Relaxed surfaces of Lu4BiP3 (I4/mmm)

Miller indices refer to the conventional cell with roughly a = 5.7 Å, c = 11.3 Å. A slab's termination, or an adsorbate's site, needn't be the most stable one. Unless it was free, the lattice is the bulk crystal's, which may come from another functional.

A (001) slab (3 Bi, 12 Lu and 9 P atoms), relaxed in r2SCAN+rVV10 with the first 8 atoms held:
24
Lattice="5.7024 0 0 0 5.7024 0 0 0 29.527" pbc="T T F"
Bi 0 0 13.273
Lu 2.851 0 13.273
Lu 0 2.851 13.273
P 2.851 2.851 13.273
Lu 2.851 2.851 15.945
P 2.851 0 16.1
P 0 2.851 16.1
Lu 0 0 16.254
Bi 2.851 2.851 6.996
P 0 0 7.673
Lu 2.851 0 7.808
Lu 0 2.851 7.808
Lu 0 0 10.296
P 2.851 0 10.484
P 0 2.851 10.484
Lu 2.851 2.851 10.537
P 0 0 18.943
Lu 2.851 0 18.927
Lu 0 2.851 18.927
Bi 2.851 2.851 18.903
Lu 0 0 21.598
P 2.851 0 21.771
P 0 2.851 21.771
Lu 2.851 2.851 21.824

A (301) slab (12 Bi, 48 Lu and 36 P atoms), relaxed in r2SCAN+rVV10:
96
Lattice="5.7024 0 0 0 34.3941 0 0 0 26.4871" pbc="T T F"
Bi 0 0 7.078
Lu 2.851 0.394 7.784
P 0 20.196 8.094
P 2.851 2.947 8.252
Lu 2.851 20.309 8.31
Lu 0 2.9 8.369
P 0 5.582 8.605
Lu 2.851 5.649 8.641
Lu 0 22.866 8.609
P 2.851 22.875 8.611
Bi 0 11.225 8.846
Bi 2.851 28.469 8.874
P 2.851 8.331 9.131
P 0 25.561 9.148
Lu 0 8.183 9.231
Lu 2.851 25.453 9.252
Lu 2.851 11.109 9.625
Lu 0 28.327 9.669
P 2.851 13.892 10.041
P 0 31.064 10.127
Lu 0 13.978 10.18
Lu 0 33.816 10.155
Lu 2.851 31.162 10.253
P 2.851 33.879 10.346
P 0 16.617 10.443
Lu 2.851 16.573 10.462
Lu 0 19.295 10.685
P 2.851 19.419 10.808
Lu 2.851 2.152 10.95
P 0 2.278 10.964
Lu 0 5.085 11.402
Lu 2.851 22.335 11.397
Bi 2.851 5.076 11.507
Bi 0 22.227 11.467
P 0 7.896 11.878
Lu 2.851 8.019 11.868
P 2.851 25.103 11.884
Lu 0 25.204 11.867
Lu 0 10.696 12.103
Lu 2.851 27.913 12.153
P 2.851 10.671 12.287
P 0 27.863 12.338
Lu 2.851 13.32 12.754
P 0 13.435 12.79
Lu 0 30.52 12.817
P 2.851 30.642 12.871
Bi 0 33.475 13.126
Lu 0 16.27 13.205
Lu 2.851 33.43 13.282
Bi 2.851 16.226 13.361
P 0 19.058 13.616
P 2.851 1.871 13.697
Lu 0 1.987 13.733
Lu 2.851 19.18 13.671
P 2.851 21.837 14.149
P 0 4.635 14.2
Lu 0 21.787 14.334
Lu 2.851 4.611 14.384
Lu 0 7.287 14.619
P 2.851 7.41 14.609
Lu 2.851 24.496 14.62
P 0 24.597 14.603
Bi 0 10.231 14.98
Bi 2.851 27.473 15.02
Lu 2.851 10.222 15.085
Lu 0 27.365 15.09
P 2.851 13.028 15.523
Lu 0 13.154 15.537
P 0 30.281 15.679
Lu 2.851 30.405 15.802
Lu 0 33.127 16.025
P 2.851 33.083 16.044
P 0 15.821 16.141
Lu 0 18.538 16.234
Lu 2.851 1.328 16.307
Lu 2.851 15.884 16.332
P 0 1.414 16.446
P 2.851 18.636 16.36
Lu 2.851 21.373 16.818
Lu 0 4.197 16.862
Lu 0 24.247 17.235
Lu 2.851 7.123 17.256
P 2.851 24.139 17.339
P 0 6.976 17.356
Bi 2.851 4.081 17.641
Bi 0 21.231 17.613
Lu 0 9.657 17.846
P 2.851 9.725 17.882
P 0 26.826 17.877
Lu 2.851 26.835 17.878
Lu 2.851 12.406 18.118
P 0 12.359 18.235
Lu 0 29.392 18.177
P 2.851 29.504 18.393
Lu 0 14.912 18.703
Bi 2.851 15.307 19.409

A (301) slab (6 Bi, 24 Lu and 18 P atoms), relaxed in r2SCAN+rVV10 with the first 20 atoms held:
48
Lattice="5.7024 0 0 -2.8512 17.1971 0 0 0 26.0184" pbc="T T F"
Lu 2.851 2.162 10.875
P 0 2.315 10.9
Lu 0 5.102 11.369
Bi 2.851 5.102 11.369
P 0 7.889 11.838
Lu 2.851 8.042 11.863
Lu 0 10.677 12.306
P 2.851 10.677 12.306
Lu 2.851 13.312 12.749
P 0 13.464 12.775
Lu 0 16.252 13.244
Bi 2.851 16.252 13.244
P 2.851 1.842 13.712
Lu 0 1.994 13.738
P 0 4.629 14.181
Lu 2.851 4.629 14.181
Lu 0 7.264 14.624
P 2.851 7.417 14.649
Bi 0 10.204 15.118
Lu 2.851 10.204 15.118
Bi 2.851 17.164 7.108
Lu 2.851 0.389 7.767
P 2.851 2.954 8.188
Lu 0 2.915 8.309
P 0 5.604 8.543
Lu 2.851 5.683 8.53
Bi 0 11.227 8.893
P 2.851 8.346 9.126
Lu 0 8.21 9.21
Lu 2.851 11.124 9.64
P 2.851 13.874 10.082
Lu 0 13.953 10.179
Lu 2.851 16.632 10.212
P 0 16.686 10.345
P 2.851 13.061 15.659
Lu 0 13.196 15.768
P 0 15.864 16.05
Lu 2.851 15.913 16.099
Lu 2.851 1.311 16.309
P 0 1.404 16.446
Lu 0 4.18 16.845
Lu 2.851 7.043 17.264
P 0 6.941 17.362
Bi 2.851 4.045 17.592
P 2.851 9.628 17.918
Lu 0 9.624 17.96
Lu 2.851 12.199 18.174
P 0 12.317 18.381

A (101) slab (3 Bi, 12 Lu and 9 P atoms), relaxed in r2SCAN+rVV10 with the first 8 atoms held:
24
Lattice="5.7024 0 0 -2.8512 6.3314 0 0 0 29.2416" pbc="T T F"
Lu 0 3.763 12.711
Bi 2.851 3.763 12.711
P 0 6.287 13.984
Lu 0 0.094 14.054
P 0 2.479 15.257
Lu 2.851 2.479 15.257
Lu 0 4.865 16.461
P 2.851 5.003 16.53
Bi 0 0.019 7.145
Lu 2.851 0.197 7.913
P 2.851 2.489 9.076
Lu 0 2.428 9.158
Lu 2.851 5.044 9.988
P 0 4.979 10.127
Lu 2.851 1.052 11.468
P 0 1.186 11.508
Lu 0 1.153 17.745
Bi 2.851 1.191 17.822
P 0 3.786 19.103
Lu 2.851 3.869 19.224
P 2.851 6.293 20.318
Lu 0 6.3 20.419
Lu 0 2.32 21.298
P 2.851 2.388 21.561

A (101) slab (6 Bi, 24 Lu and 18 P atoms), relaxed in r2SCAN+rVV10:
48
Lattice="5.7024 0 0 0 12.6627 0 0 0 30.5145" pbc="T T F"
Bi 0 0.148 7.075
Lu 2.851 0.289 7.87
P 0 8.824 8.969
P 2.851 2.561 9.074
Lu 0 2.483 9.198
Lu 2.851 8.924 9.198
Lu 0 11.382 9.872
P 2.851 11.386 10.098
P 0 4.935 10.197
Lu 2.851 4.996 10.168
Lu 0 7.38 11.286
P 2.851 7.512 11.42
Lu 2.851 1.067 11.487
P 0 1.172 11.518
Bi 0 10.13 12.57
Lu 0 3.758 12.746
Bi 2.851 3.759 12.754
Lu 2.851 10.106 12.766
P 0 6.286 13.987
P 2.851 12.605 14
Lu 0 0.062 14.057
Lu 2.851 6.402 14.091
Lu 0 8.828 15.168
P 2.851 8.832 15.218
P 0 2.458 15.297
Lu 2.851 2.462 15.347
Lu 0 4.888 16.423
P 2.851 5.004 16.528
Lu 2.851 11.228 16.457
P 0 11.347 16.514
Lu 0 1.184 17.748
Bi 0 7.531 17.76
Lu 2.851 7.532 17.769
Bi 2.851 1.16 17.944
P 2.851 10.118 18.996
Lu 0 10.223 19.027
P 0 3.778 19.095
Lu 2.851 3.91 19.228
Lu 0 6.294 20.346
P 2.851 6.355 20.318
P 0 12.567 20.416
Lu 2.851 12.571 20.642
Lu 0 2.366 21.316
Lu 2.851 8.807 21.317
P 0 8.729 21.44
P 2.851 2.466 21.546
Lu 0 11.001 22.645
Bi 2.851 11.142 23.44
